Relaxed surfaces of CaIrO3 (P21/m)

Miller indices refer to the conventional cell with roughly a = 8.7 Å, b = 7.5 Å, c = 5.3 Å, beta = 95.4°. A slab's termination, or an adsorbate's site, needn't be the most stable one. Unless it was free, the lattice is the bulk crystal's, which may come from another functional.

A (10-1) slab (18 Ca, 18 Ir and 54 O atoms, net moment 17.3 μB), relaxed in r2SCAN:
90
Lattice="7.5086 0 0 0 9.7425 0 0 0 29.1508" pbc="T T F"
Ca 1.877 4.588 7.735
O 0.31 6.139 8.255
O 3.444 6.139 8.255
Ca 1.877 7.949 8.43
O 1.877 0.873 8.47
O 0.414 3.238 8.84
O 3.34 3.238 8.84
Ca 5.631 7.205 8.845
Ir 0.02 1.283 8.996
Ir 3.734 1.283 8.996
O 4.022 9 8.998
O 7.241 9 8.998
O 5.631 1.651 9.082
O 5.631 4.818 9.307
Ir 3.802 4.947 9.861
Ir 7.461 4.947 9.861
O 1.877 5.018 10.423
O 1.877 8.116 10.582
Ca 1.877 2.774 10.813
O 0.334 0.839 10.907
O 3.42 0.839 10.907
O 4.194 6.616 10.919
O 7.069 6.616 10.919
Ir 3.79 8.597 10.96
Ir 7.473 8.597 10.96
O 5.631 9.206 11.379
Ca 5.631 1.931 11.483
O 4.103 3.664 11.516
O 7.16 3.664 11.516
Ca 1.877 6.489 12.163
Ca 5.631 5.522 12.31
Ca 1.877 0.409 12.963
O 0.369 8.363 12.968
O 3.385 8.363 12.968
O 1.877 2.917 13.087
O 0.398 5.447 13.547
O 3.356 5.447 13.547
O 4.091 1.461 13.624
O 7.172 1.461 13.624
Ir 0.023 3.448 13.556
Ir 3.732 3.448 13.556
Ca 5.631 9.372 13.688
O 5.631 7.111 13.91
O 5.631 3.916 13.963
Ir 0 7.136 14.575
Ir 3.754 7.136 14.575
O 1.877 0.614 15.188
O 1.877 7.161 15.24
O 0.336 3.069 15.527
O 3.418 3.069 15.527
Ca 1.877 4.901 15.463
Ir 3.777 1.082 15.595
Ir 7.486 1.082 15.595
O 4.152 8.826 15.604
O 7.111 8.826 15.604
O 5.631 1.613 16.064
Ca 5.631 4.121 16.188
O 4.124 5.91 16.182
O 7.139 5.91 16.182
Ca 1.877 8.75 16.841
Ca 5.631 7.784 16.988
O 0.349 0.866 17.635
O 3.405 0.866 17.635
Ca 1.877 2.599 17.668
O 1.877 5.067 17.772
O 4.089 3.691 18.243
O 7.174 3.691 18.243
Ir 0.035 5.676 18.191
Ir 3.719 5.676 18.191
O 0.44 7.657 18.231
O 3.314 7.657 18.231
Ca 5.631 1.756 18.338
O 5.631 6.157 18.569
O 5.631 9.254 18.728
Ir 0.048 9.326 19.29
Ir 3.706 9.326 19.29
O 1.877 9.455 19.844
O 1.877 2.879 20.068
Ir 3.775 3.247 20.155
Ir 7.488 3.247 20.155
O 0.267 5.273 20.153
O 3.487 5.273 20.153
O 4.168 1.292 20.311
O 7.095 1.292 20.311
Ca 1.877 7.067 20.306
O 5.631 3.657 20.681
Ca 5.631 6.323 20.721
O 4.064 8.134 20.896
O 7.199 8.134 20.896
Ca 5.631 9.684 21.416

A (011) slab (18 Ca, 18 Ir and 54 O atoms, net moment 21.3 μB), relaxed in r2SCAN with the first 35 atoms held:
90
Lattice="8.8091 0 0 -0.5392 9.1052 0 0 0 28.359" pbc="T T F"
O 7.469 2.071 11.757
Ir 1.002 8.944 11.87
Ir 4.135 4.553 12.056
Ir 7.268 0.161 12.242
O 0.8 7.034 12.355
O 4.457 2.678 12.642
O 6.562 7.354 12.822
Ca 0.717 2.889 12.95
O 2.24 4.651 12.873
O 3.237 0.13 12.955
O 0.183 0.415 13.266
Ca 4.325 7.666 13.276
O 8.087 5.03 13.356
Ca 6.482 3.252 13.478
O 5.033 5.217 13.735
O 6.03 0.729 13.793
Ir 1.002 5.893 13.962
Ir 4.135 1.457 14.179
Ir 6.729 6.125 14.397
O 2.24 2.184 14.566
O 2.698 6.802 14.624
Ca 1.249 8.767 14.881
O -0.356 6.989 15.003
O 8.087 2.498 15.093
Ca 3.406 4.353 15.083
Ca 7.553 0.024 15.409
O 5.033 2.784 15.404
O 1.168 4.664 15.537
O 5.491 7.367 15.486
O 3.812 0.235 15.717
O 6.93 4.985 16.004
Ir 1.002 2.752 16.117
Ir 3.596 7.466 16.303
Ir 6.729 3.074 16.489
O 0.8 0.842 16.602
O 8.154 8.297 7.975
Ca 1.754 8.325 8.147
O 0.727 6.097 8.26
Ir 7.78 6.527 8.433
O 4.217 9.007 8.572
O 2.397 1.64 8.653
O 3.32 6.435 8.722
O 7.194 4.71 8.804
Ca 4.89 4.75 9.024
Ca 7.077 0.39 9.081
O 8.545 2.225 9.123
O 5.98 6.987 9.305
O 5.762 2.485 9.362
Ir 1.458 2.746 9.766
Ir 4.193 7.697 9.888
Ir 7.28 3.295 10.201
O 3.183 3.835 10.336
O 2.238 8.294 10.333
Ca 1.852 5.823 10.432
Ca 4.091 1.518 10.574
O 0.277 4.093 10.774
O 8.064 8.697 10.9
O 5.086 9.023 11.138
O 6.016 4.49 11.282
Ca 7.568 6.174 11.313
O 1.862 1.742 11.398
O 3.96 6.401 11.382
O 3.859 5.583 16.931
O 6.517 1.163 17.003
Ca 0.174 5.887 17.039
O 1.737 7.567 17.172
Ca 4.308 1.548 17.349
O 2.558 2.965 17.356
O 8.474 3.357 17.454
O 7.541 7.981 17.511
Ca 5.879 6.248 17.845
O 4.429 8.223 18.025
O 5.471 3.665 18.09
Ir 0.438 8.802 18.251
Ir 3.51 4.345 18.484
Ir 6.743 0.066 18.614
O 1.661 5.011 19.139
O 8.449 0.716 19.249
Ca 0.914 2.67 19.276
Ca 2.786 7.158 19.323
O 2.392 0.385 19.622
O 4.409 5.626 19.632
O 0.507 7.368 19.62
Ir -0.115 5.605 19.943
O 5.664 0.857 20.037
Ir 3.898 1.369 20.047
O 3.467 3.174 20.149
O 6.95 6.13 20.099
Ca 5.933 4.066 20.311
O 8.209 3.843 20.413

A (20-1) slab (18 Ca, 18 Ir and 54 O atoms, net moment 15.2 μB), relaxed in r2SCAN with the first 33 atoms held:
90
Lattice="7.5086 0 0 0 12.8789 0 0 0 25.2884" pbc="T T F"
Ca 5.631 6.122 10.733
O 1.877 2.484 11.033
O 5.631 11.865 11.04
Ir 3.782 3.066 11.262
Ir 7.481 3.066 11.262
O 0.402 10.186 11.305
O 3.353 10.186 11.305
O 5.631 3.732 11.51
Ir 0 12.133 11.644
Ir 3.754 12.133 11.644
O 1.877 7.655 11.779
O 4.156 1.201 11.983
O 7.107 1.201 11.983
Ir 0.027 8.32 12.026
Ir 3.727 8.32 12.026
O 1.877 12.401 12.248
O 5.631 8.903 12.255
Ca 1.877 5.265 12.555
O 4.096 6.495 12.812
O 7.167 6.495 12.812
Ca 1.877 1.581 13.153
O 0.381 3.603 13.213
O 3.373 3.603 13.213
Ca 1.877 10.375 13.259
Ca 5.631 4.808 13.552
O 4.135 11.579 13.598
O 7.128 11.579 13.598
Ca 5.631 0.723 13.658
O 0.342 8.687 13.999
O 3.412 8.687 13.999
Ca 5.631 9.918 14.256
O 5.631 2.782 14.562
O 1.877 6.279 14.556
O 5.631 7.702 6.79
Ir 3.789 7.912 7.202
Ir 7.474 7.912 7.202
O 3.907 9.73 7.161
O 7.356 9.73 7.161
O 0.205 6.127 7.586
O 3.549 6.127 7.586
O 1.877 8.151 7.855
O 1.877 3.855 8.113
O 1.877 11.251 8.103
Ir 0.008 11.294 8.225
Ir 3.746 11.294 8.225
O 5.631 11.492 8.322
Ir 0.016 4.421 8.479
Ir 3.739 4.421 8.479
O 5.631 4.909 8.796
Ca 1.877 1.443 9.082
O 4.011 2.627 9.291
O 7.252 2.627 9.291
Ca 1.877 6.509 9.537
O 0.235 12.65 9.638
O 3.519 12.65 9.638
Ca 5.631 0.956 9.781
Ca 1.877 9.478 9.754
O 3.982 7.864 10.13
O 7.281 7.864 10.13
Ca 5.631 9.648 10.063
O 0.307 4.882 10.413
O 3.447 4.882 10.413
Ir 3.778 6.89 14.793
Ir 7.485 6.89 14.793
O 0.438 1.102 14.925
O 3.316 1.102 14.925
O 5.631 7.552 15.04
Ir 0.016 3.058 15.184
Ir 3.738 3.058 15.184
O 1.877 11.346 15.393
O 4.126 5.015 15.562
O 7.137 5.015 15.562
Ir 0.02 12.045 15.597
Ir 3.735 12.045 15.597
O 5.631 12.675 15.681
O 1.877 3.398 15.827
Ca 1.877 9.051 16.13
O 4.131 10.23 16.143
O 7.132 10.23 16.143
Ca 1.877 5.554 16.664
O 0.284 7.355 16.749
O 3.47 7.355 16.749
Ca 1.877 1.39 16.962
Ca 5.631 8.662 16.958
Ca 5.631 4.425 17.112
O 4.088 2.766 17.171
O 7.175 2.766 17.171
O 0.205 12.681 17.347
O 3.549 12.681 17.347
Ca 5.631 1.079 17.43

A (201) slab (24 Ca, 24 Ir and 72 O atoms, net moment 19.2 μB), relaxed in r2SCAN:
120
Lattice="7.5086 0 0 0 14.2782 0 0 0 27.7302" pbc="T T F"
O 2.138 12.394 7.215
O 1.953 3.191 7.571
O 3.785 1.041 7.935
Ir 3.254 13.569 7.871
Ir 0.187 2.99 8.193
Ir 3.79 3.003 8.16
O 4.068 4.953 8.191
O 7.231 4.953 8.194
O 0.393 1.114 8.265
Ca 5.641 6.542 8.33
Ca 1.85 7.946 8.74
Ca 5.658 10.929 8.716
O 5.733 2.63 8.761
O 0.197 9.663 8.773
O 3.394 9.801 8.863
Ca 6.012 0.315 9.168
Ca 1.635 11.343 9.345
O 4.242 12.775 9.267
O 7.043 12.541 9.427
O 1.874 5.8 9.583
O 4.1 7.396 9.819
O 7.124 7.369 9.834
Ca 1.85 1.168 10.1
O 0.359 3.412 10.113
O 3.441 3.374 10.08
Ir 0.059 5.395 10.113
Ir 3.688 5.391 10.106
O 5.627 5.075 10.585
O 5.592 9.847 10.587
Ir 3.708 9.233 10.723
Ir 7.471 9.197 10.723
O 1.844 13.267 10.682
O 1.839 8.57 10.858
O 4.078 0.721 11.151
O 7.162 0.72 11.191
Ca 5.624 2.864 11.166
Ir 3.772 13.012 11.251
Ir 7.441 12.965 11.31
O 3.337 11.04 11.538
O 0.353 10.997 11.586
Ca 1.887 3.787 11.894
Ca 5.611 7.013 11.868
O 3.346 5.815 12.047
O 5.617 12.666 11.957
O 0.39 5.807 12.057
O 1.869 1.576 12.487
O 4.112 8.578 12.628
O 7.096 8.563 12.653
Ca 1.858 7.377 12.801
Ca 5.629 10.479 12.762
O 4.111 3.264 12.928
O 7.131 3.273 12.937
Ir 0.017 1.241 13.137
Ir 3.724 1.229 13.112
O 0.36 13.521 13.209
O 3.414 13.494 13.191
Ca 1.866 11.397 13.303
O 5.618 0.906 13.674
O 5.623 5.734 13.702
Ir 3.746 5.094 13.863
Ir 7.501 5.095 13.868
O 1.869 4.455 14.028
O 1.864 9.283 14.056
Ca 5.62 13.071 14.427
O 4.114 10.946 14.522
O 7.169 10.973 14.539
Ir 3.771 8.948 14.593
Ir 7.478 8.961 14.618
O 0.357 6.926 14.803
O 3.376 6.916 14.794
Ca 5.612 2.812 14.93
Ca 1.875 13.988 14.969
O 0.358 1.611 15.102
O 3.341 1.626 15.078
O 5.623 8.613 15.244
O 4.144 4.382 15.673
O 7.1 4.374 15.683
Ca 5.642 6.402 15.837
O 1.863 11.801 15.773
Ca 1.856 3.176 15.863
O 4.107 13.47 16.144
O 7.092 13.427 16.193
Ir 3.687 11.502 16.42
O 3.408 9.469 16.539
Ir 0.018 11.455 16.479
Ca 1.87 7.325 16.564
O 0.323 9.468 16.579
O 5.593 1.619 16.872
Ir 3.717 0.992 17.007
Ir 7.463 0.956 17.007
O 5.598 11.2 17.048
O 1.838 0.342 17.143
O 1.873 5.114 17.145
Ir 3.814 4.794 17.617
Ir 7.442 4.798 17.624
O 4.113 6.778 17.617
Ca 5.604 9.022 17.63
O 7.195 6.816 17.65
O 0.346 2.793 17.911
O 3.37 2.82 17.896
O 5.628 4.389 18.147
O 3.289 11.926 18.303
Ca 5.39 13.124 18.385
O 0.487 11.693 18.464
Ca 2.257 9.874 18.562
O 7.149 0.388 18.867
O 3.951 0.526 18.957
Ca 5.604 2.243 18.99
O 1.979 7.56 18.969
Ca 1.904 13.538 19.015
Ca 1.887 3.647 19.4
O 0.313 5.236 19.54
O 3.476 5.236 19.536
Ir 3.941 7.199 19.537
O 4.148 9.075 19.465
Ir 0.035 7.186 19.57
O 0.031 9.148 19.796
Ir 7.008 10.899 19.86
O 5.708 6.998 20.159
O 5.893 12.073 20.516

A (211) slab (24 Ca, 24 Ir and 72 O atoms, net moment 19.5 μB), relaxed in r2SCAN with the first 49 atoms held:
120
Lattice="9.1212 0 0 -2.7203 12.7631 0 0 0 27.4022" pbc="T T F"
Ir 6.132 7.465 11.414
O 5.476 5.549 11.577
O -1.094 6.908 11.567
O 2.19 9.901 11.586
Ca 1.423 12.048 11.695
Ca 3.038 6.267 11.792
Ir -1.511 11.031 11.999
Ca 5.782 3.033 12.205
Ca 4.676 10.015 12.303
O 0.793 2.392 12.43
O 3.344 3.751 12.421
O 3.91 12.162 12.411
Ir 2.688 1.835 12.583
O 4.587 1.241 12.83
O 8.004 4.282 12.773
O 1.369 7.53 12.817
Ir 0.056 5.937 12.856
O -0.31 9.714 12.884
O -0.673 12.668 12.941
Ca 8.678 0.563 13.105
O 5.942 8.019 13.363
Ir 1.58 9.481 13.462
O 6.339 10.944 13.561
Ca 6.324 5.637 13.819
O 3.833 6.295 13.983
O 3.47 9.249 14.04
Ir 5.824 0.263 14.068
O 1.293 4.959 14.094
O 1.79 11.433 14.107
O 6.998 1.918 14.15
Ir 3.192 4.365 14.34
O 2.536 2.449 14.503
O 5.087 3.808 14.493
O -0.75 6.801 14.513
Ca -1.517 8.948 14.621
Ca 0.098 3.167 14.719
Ir 4.67 7.931 14.925
Ca 0.122 12.696 15.131
Ca 1.736 6.915 15.229
O 0.404 0.651 15.347
O 0.97 9.062 15.337
O 4.254 12.055 15.357
Ir 6.149 11.498 15.51
O 5.064 1.182 15.7
O 7.55 4.43 15.743
Ir 6.237 2.837 15.782
O 5.871 6.614 15.81
O -1.073 10.904 15.756
O 5.508 9.568 15.867
O 2.901 5.848 6.737
O 5.366 1.36 7.597
Ca 3.179 11.822 7.977
O -1.802 10.975 8.088
Ir 3.185 6.588 8.245
O 0.48 12.537 8.217
O 3.856 8.36 8.252
Ir -0.073 10.542 8.616
O 7.83 0.148 8.656
O 1.813 10.112 8.69
Ca 7.218 2.272 8.783
O -0.618 8.657 8.8
Ca 6.16 9.157 8.917
Ir 4.185 1.288 9.039
Ca 1.036 0.351 9.193
O 0.441 2.588 9.437
Ca -0.5 6.302 9.409
O 6.306 6.801 9.503
O 3.662 5.348 9.582
Ir 5.613 4.877 9.722
O 2.013 7.395 9.715
O 7.557 4.335 9.75
O 4.373 10.658 9.83
O 5.115 2.904 9.907
Ir 3.044 9.113 9.905
O 2.671 12.726 9.991
Ca 2.394 3.504 10.211
O -0.247 11.197 10.456
Ir 4.54 12.599 10.529
O 2.875 1.275 10.611
Ca 0.228 8.724 10.965
Ir -0.36 3.35 11.112
O 0.805 5.043 11.125
O 4.239 8.054 11.143
O 6.769 9.401 11.087
O 6.411 12.325 11.074
O 7.458 1.759 11.183
Ca 2.943 10.274 15.976
O 3.063 4.977 16.297
Ir 7.756 6.361 16.396
Ca 3.4 2.692 16.546
O 3.397 7.803 16.453
O 7.512 1.888 17.04
O 0.844 3.244 16.981
O 0.554 6.072 16.956
Ir 0.1 9.866 17.02
O -1.18 8.3 17.088
Ir 0.295 1.301 17.196
O 1.147 11.555 17.245
O 2.214 0.846 17.292
O 5.985 12.178 17.411
O 5.489 3.66 17.604
Ca 4.819 5.874 17.74
Ca 3.663 12.74 17.676
Ir 1.772 4.818 17.91
Ca 6.148 9.826 18.045
O 7.197 6.023 18.234
O 1.345 8.87 18.183
O 3.788 10.309 18.154
Ca 7.767 3.848 18.265
Ir 3.23 8.434 18.3
O -0.716 10.69 18.639
O 3.065 3.661 18.734
O 2.599 6.48 18.744
Ir 0.091 12.468 18.711
O 4.964 7.986 18.796
Ca 0.089 7.071 18.94
Ir 4.549 2.503 19.043
O 6.06 1.6 19.336
O 0.473 4.821 19.296
O 3.377 1.127 19.75

A (121) slab (24 Ca, 24 Ir and 72 O atoms, net moment 23.7 μB), relaxed in r2SCAN:
120
Lattice="10.6732 0 0 4.758 11.3427 0 0 0 26.0585" pbc="T T F"
O 8.354 0.53 7.518
O 4.865 3.736 7.465
O 6.178 9.627 7.649
O 12.976 6.417 7.865
O 8.109 7.417 7.967
O 9.154 10.094 8.187
Ca 14.912 10.522 8.238
O 10.988 1.35 8.268
O 11.085 8.212 8.38
Ir 9.039 1.941 8.528
Ir 6.283 7.957 8.522
Ca 11.32 10.691 8.53
O 4.328 7.995 8.587
Ir 5.226 2.6 8.808
O 7.267 2.928 8.752
Ca 8.093 5.087 8.831
Ir 13.039 8.016 8.827
Ca 4.094 5.439 8.861
O 3.28 1.993 8.983
Ca 7.33 11.141 8.977
O 10.162 3.585 9.062
Ir 1.366 2.763 9.209
Ca 11.211 5.703 9.185
Ir 9.268 8.515 9.183
O 6.219 6.087 9.414
O 13.151 9.869 9.679
O 5.777 0.986 9.921
O 7.429 8.759 9.9
O 2.372 4.418 9.975
O 9.368 6.731 10.131
O 9.108 1.467 10.416
O 5.215 3.68 10.494
O 12.347 7.173 10.491
O 5.198 10.635 10.535
O 10.259 9.57 10.6
O 1.29 2.114 11.071
O 8.108 4.539 11.104
Ca 7.119 2.356 11.248
Ir 13.978 10.97 11.189
O 8.084 11.328 11.157
Ir 6.189 5.256 11.264
Ca 3.507 2.507 11.428
O 4.326 6.168 11.411
Ca 5.314 8.269 11.479
Ir 13.011 5.678 11.576
Ir 10.099 11.327 11.609
O 11.004 5.157 11.724
Ca 10.103 3.052 11.935
Ir 1.471 0.342 11.96
Ir 9.16 6.041 11.983
Ca 11.876 8.813 11.965
O 12.115 11.32 12.023
Ca 8.302 8.927 12.101
O 7.246 6.761 12.151
O 14.111 9.233 12.191
O 10.243 0.622 12.643
O 5.267 1.771 12.631
O 2.865 4.189 12.783
O 10.155 7.613 12.847
O 6.384 9.947 12.903
O 6.089 4.581 13.156
O 12.992 6.915 13.211
O 9.609 10.339 13.275
O 2.448 1.415 13.428
O 8.145 2.564 13.415
O 9.036 5.295 13.867
O 5.228 7.768 13.907
O 11.032 3.209 14.036
Ca 4.172 5.602 13.958
Ca 8.285 0.134 14.123
Ir 6.245 2.844 14.098
Ca 11.27 5.715 14.094
Ir 13.987 8.488 14.075
O 12.142 9.372 14.335
Ir 2.374 3.201 14.45
Ir 10.136 8.85 14.482
Ca 4.208 0.679 14.63
Ca 7.159 6.26 14.58
O 8.148 8.361 14.647
Ca 0.597 0.83 14.81
Ir 6.284 9.273 14.794
O 4.389 3.2 14.901
Ir 9.169 3.558 14.87
O 6.425 1.072 14.988
O 4.366 9.99 14.955
O 7.276 3.894 15.523
O 2.214 4.959 15.458
O 9.281 1.719 15.642
O 10.799 7.356 15.568
O 7.258 10.849 15.564
O 13.779 7.798 15.927
O 1.938 2.2 16.137
O 10.102 10.111 16.083
O 5.045 5.77 16.159
O 9.996 4.66 16.379
O 6.255 8.442 16.644
Ir 6.35 0.423 16.849
Ir 3.205 6.014 16.875
Ca 11.936 8.826 16.874
O 12.985 10.944 16.997
O 4.435 1.193 17.075
Ca 5.144 3.388 17.081
Ir 10.108 6.513 17.231
Ca 8.38 9.09 17.197
Ca 4.381 9.442 17.228
O 0.449 0.258 17.306
Ir 2.489 0.586 17.251
Ir 9.349 1.245 17.53
Ca 11.827 3.838 17.529
O 8.146 6.534 17.471
Ir 6.191 6.572 17.536
O 12.062 6.317 17.679
O 7.4 1.836 17.79
Ca 8.235 4.007 17.821
O 3.32 4.435 17.872
O 4.365 7.112 18.091
O 10.17 8.112 18.193
O 6.295 4.901 18.409
O 10.035 2.656 18.541
O 7.609 10.793 18.594

A (100) slab (12 Ca, 12 Ir and 36 O atoms, net moment 11.6 μB), relaxed in r2SCAN with the first 27 atoms held:
60
Lattice="5.1785 0 0 0 7.5086 0 0 0 31.8097" pbc="T T F"
Ca 2.895 1.877 12.007
O 3.971 4.096 12.656
O 3.971 7.167 12.656
O 1.207 0.342 13.277
O 1.207 3.412 13.277
Ca 2.284 5.631 13.926
O 4.119 1.877 14.202
Ir 4.775 0.027 14.474
Ir 4.775 3.727 14.474
O 0.179 5.631 14.702
Ca 1.94 1.877 14.968
O 3.054 4.135 15.539
O 3.054 7.128 15.539
O 0.473 0.402 16.271
O 0.473 3.353 16.271
Ca 4.577 5.631 16.87
O 2.738 1.877 17.086
Ir 2.131 0 17.347
Ir 2.131 3.754 17.347
O 1.523 5.631 17.608
Ca 4.863 1.877 17.824
O 3.788 4.156 18.423
O 3.788 7.107 18.423
O 1.207 0.381 19.156
O 1.207 3.373 19.156
Ca 2.321 5.631 19.727
O 4.082 1.877 19.992
O 1.3 0.114 7.412
O 1.3 3.64 7.412
Ca 0.123 5.631 8.075
O 3.21 1.877 8.304
Ir 2.632 0.041 8.652
Ca 0.207 1.877 8.746
Ir 2.632 3.714 8.652
O 2.145 5.631 9.01
O 4.565 4.088 9.624
O 4.565 7.175 9.624
O 2.153 0.281 10.562
O 2.153 3.473 10.562
Ca 3.25 5.631 10.973
O 5.009 1.877 11.091
Ir 0.373 3.777 11.439
Ir 0.373 7.486 11.439
O 1.008 5.631 11.754
Ir 4.67 3.774 20.235
Ir 4.67 7.489 20.235
O 0.142 5.631 20.569
Ca 1.93 1.877 20.74
O 3.06 4.061 21.323
O 3.06 7.202 21.323
O 0.129 0.305 22.165
O 0.129 3.449 22.165
O 2.887 1.877 22.835
Ca 0.992 5.631 22.938
Ir 3.464 3.775 23.216
Ir 3.464 7.488 23.216
O 4.055 5.631 23.598
Ca 0.833 1.877 23.797
O 2.047 3.883 24.361
O 2.047 7.38 24.361

A (21-1) slab (24 Ca, 24 Ir and 72 O atoms, net moment 21.6 μB), relaxed in r2SCAN with the first 56 atoms held:
120
Lattice="9.1212 0 0 3.7619 11.7109 0 0 0 29.2811" pbc="T T F"
Ca 2.797 2.393 11.873
O 3.645 4.637 11.855
O 5.388 6.71 11.862
Ca 8.218 10.371 11.969
O 5.732 9.651 12.061
Ir 9.065 3.347 12.203
O 12.353 10.943 12.288
O 5.289 2.209 12.525
Ca 9.52 6.916 12.51
Ir 5.122 11.513 12.538
Ca 6.083 4.399 12.565
O 10.315 9.106 12.55
O 3.25 0.372 12.788
Ir 6.538 7.968 12.872
O 0.75 1.664 13.015
Ca 7.385 0.944 13.107
O 10.215 4.605 13.213
O 2.837 6.678 13.22
Ca 3.685 8.922 13.202
O 7.299 6.309 13.74
O 7.752 3.336 13.796
Ir 2.989 4.74 13.775
O 7.775 9.175 13.888
O 9.484 11.368 13.996
Ir 4.451 1.216 14.132
O 3.179 2.775 14.268
O 4.888 4.968 14.376
O 5.365 7.835 14.524
Ir 9.674 9.403 14.49
O 4.911 10.808 14.468
O 9.826 7.466 15.044
Ca 8.979 5.222 15.063
O 11.569 9.539 15.051
O 8.151 0.769 15.25
Ca 1.517 1.489 15.158
Ir 6.125 6.175 15.393
O 5.651 2.06 15.477
O 3.613 0.224 15.739
Ir 7.541 2.631 15.727
O 2.349 5.037 15.715
Ca 6.58 9.744 15.699
Ca 3.143 7.228 15.755
O 9.432 3.201 15.977
Ir 3.598 10.797 16.061
O 6.931 4.492 16.204
Ca 4.445 3.773 16.296
Ca 6.104 0.039 16.391
O 7.275 7.433 16.403
O 9.019 9.507 16.41
O 4.359 9.138 16.93
O 4.812 6.165 16.986
Ir 9.17 7.569 16.964
O 1.073 0.293 17.078
O 2.782 2.486 17.186
Ir 1.511 4.045 17.322
O 9.36 5.604 17.458
O 6.123 4.48 6.688
Ir 6.673 3.765 8.132
O 1.691 5.178 8.309
O 8.495 3.758 8.635
O 6.678 1.859 8.765
Ca 11.315 7.445 8.807
Ca 9.638 11.389 8.813
O 6.279 8.29 8.905
O 8.545 6.701 8.981
O 12.008 10.984 9.286
Ca 3.405 4.161 9.445
O 4.078 6.301 9.429
Ca 9.028 1.49 9.523
Ir 8.041 8.62 9.475
O 9.983 9.203 9.503
O 7.633 10.466 9.502
Ir 9.499 5.12 9.66
Ca 6.336 6.246 9.82
Ca 5.074 9.995 9.845
O 4.111 1.946 9.94
O 5.858 3.886 9.946
O 1.168 3.444 10.518
Ir 5.89 1.957 10.604
O 1.52 0.431 10.726
O 10.686 6.409 10.694
O 3.346 8.56 10.669
Ir 11.182 10.098 10.911
O 9.858 11.703 11.081
O 7.805 2.159 11.221
O 8.293 4.959 11.28
Ir 3.485 6.579 11.315
O 7.856 7.86 11.291
O 7.262 1.996 17.63
O 11.066 7.72 17.574
Ir 2.952 0.472 17.686
O 11.509 10.677 17.709
Ca 6.059 8.039 18.235
O 4.839 0.473 18.27
O 6.859 10.252 18.3
Ca 7.769 4.31 18.374
O 5.356 3.858 18.582
Ir 3.116 9.011 18.607
O 2.658 4.908 18.765
O 8.556 7.877 18.755
Ca 8.9 0.791 18.912
O 9.712 3.147 18.912
Ir 4.507 5.609 18.916
Ir 5.747 2.074 18.985
Ca 9.202 10.017 19.01
O 6.44 6.083 19.325
O 3.888 7.365 19.426
O 2.193 0.525 19.568
Ca 10.41 6.732 19.626
O 4.227 10.263 19.568
Ca 2.698 2.722 19.67
O 10.907 8.929 19.971
O 6.65 0.746 20.176
Ir 6.088 10.301 20.167
O 4.686 2.069 20.701
Ir 7.091 6.932 20.904
O 6.133 8.476 20.877
Ir 5.113 0.292 21.236
O 7.766 10.594 21.201
O 8.64 6.194 21.29

A (12-1) slab (24 Ca, 24 Ir and 72 O atoms, net moment 23.7 μB), relaxed in r2SCAN:
120
Lattice="9.7425 0 0 4.53 11.9635 0 0 0 27.4617" pbc="T T F"
O 1.681 0.229 7.334
O 3.52 3.495 8.018
O 7.052 7.598 8.194
Ca 4.918 7.825 8.416
O 5.255 5.54 8.483
O 10.348 10.387 8.593
O 13.48 11.337 8.569
Ca 1.877 2.114 8.734
Ir 5.725 11.202 8.74
O 9.21 2.163 8.843
Ir 3.331 5.113 8.917
O 11.114 4.977 9.008
Ca 8.644 8.845 9.156
O 7.687 10.873 9.221
Ca 5.526 3.001 9.268
Ir 6.946 6.103 9.427
Ir 9.478 11.82 9.407
O 6.593 0.967 9.549
O 2.902 6.996 9.513
O 8.846 6.36 9.711
Ca 12.254 9.546 9.848
Ir 8.56 0.768 9.912
O 5.142 9.563 9.862
O 3.738 1.514 10.039
Ir 10.69 6.616 10.091
Ca 9.353 3.938 10.235
O 0.743 0.356 10.338
O 7.077 4.302 10.347
O 4.12 4.338 10.545
O 5.663 7.012 10.616
O 10.454 8.523 10.888
O 12.6 11.257 11.198
O 7.681 8.912 11.294
O 9.388 11.347 11.314
O 1.499 3.11 11.38
O 8.352 2.103 11.505
Ca 7.154 11.399 11.451
Ir 3.487 2.802 11.622
Ir 5.662 8.781 11.604
O 11.543 5.984 11.761
O 5.488 2.534 11.928
O 3.662 8.647 11.932
Ca 4.125 6.07 12.027
Ir 7.151 3.614 12.231
Ir 9.355 9.578 12.245
Ca 6.533 0.573 12.276
Ca 7.767 6.662 12.312
O 8.857 4.703 12.477
O 5.333 10.499 12.635
Ca 10.146 1.217 12.727
O 2.911 1.297 12.784
Ir 10.863 4.467 12.847
Ir 13.082 10.371 12.946
O 5.953 5.136 12.996
O 3.122 4.131 13.134
Ca 11.589 7.781 13.223
O 11.067 10.143 13.197
O 9.33 7.902 13.332
O 6.171 7.897 13.373
O 8.158 10.619 13.589
O 8.379 0.257 13.873
O 7.207 2.974 14.13
O 10.367 2.979 14.089
Ca 4.949 3.095 14.239
O 5.47 0.734 14.265
O 3.673 6.746 14.328
Ir 3.456 0.506 14.516
O 10.584 5.741 14.465
Ir 5.674 6.409 14.615
O 3.884 9.579 14.678
Ca 6.392 9.66 14.735
O 1.462 0.377 14.826
O 7.68 6.173 14.985
Ca 8.77 4.214 15.149
Ir 7.182 1.298 15.216
Ir 9.387 7.262 15.23
Ca 10.004 10.304 15.186
Ca 2.67 4.806 15.435
O 3.133 2.229 15.53
O 11.05 8.343 15.533
O 4.995 4.892 15.701
Ir 3.308 8.074 15.839
Ir 1.133 2.096 15.858
O 8.185 8.774 15.957
Ca 13.913 11.441 16.01
O 5.296 7.767 16.081
O 11.68 11.493 16.148
O 8.857 1.965 16.167
O 8.468 11.583 16.264
O 6.084 2.354 16.574
O 10.874 3.865 16.846
O 2.675 6.538 16.917
O 9.46 6.574 17.115
O 6.052 10.52 17.123
Ca 7.185 6.939 17.227
Ir 5.848 4.26 17.371
O 12.8 9.363 17.423
Ir 7.978 10.109 17.549
O 1.653 1.314 17.599
Ca 4.284 1.331 17.614
O 7.691 4.516 17.751
O 3.893 3.881 17.948
O 9.945 9.909 17.912
Ir 9.592 4.774 18.035
Ir 11.589 11.02 18.055
O 8.85 0.004 18.241
Ca 11.012 7.876 18.194
Ca 7.893 2.031 18.306
Ir 3.464 5.763 18.544
O 5.423 5.899 18.453
O 7.328 8.713 18.619
Ca 4.918 8.763 18.727
Ir 5.6 11.638 18.721
O 6.189 0.49 18.868
O 7.587 11.503 18.893
Ca 1.877 3.052 19.045
O 11.283 5.336 18.979
O 9.485 3.279 19.267
O 3.275 7.381 19.443
O 5.114 10.648 20.127
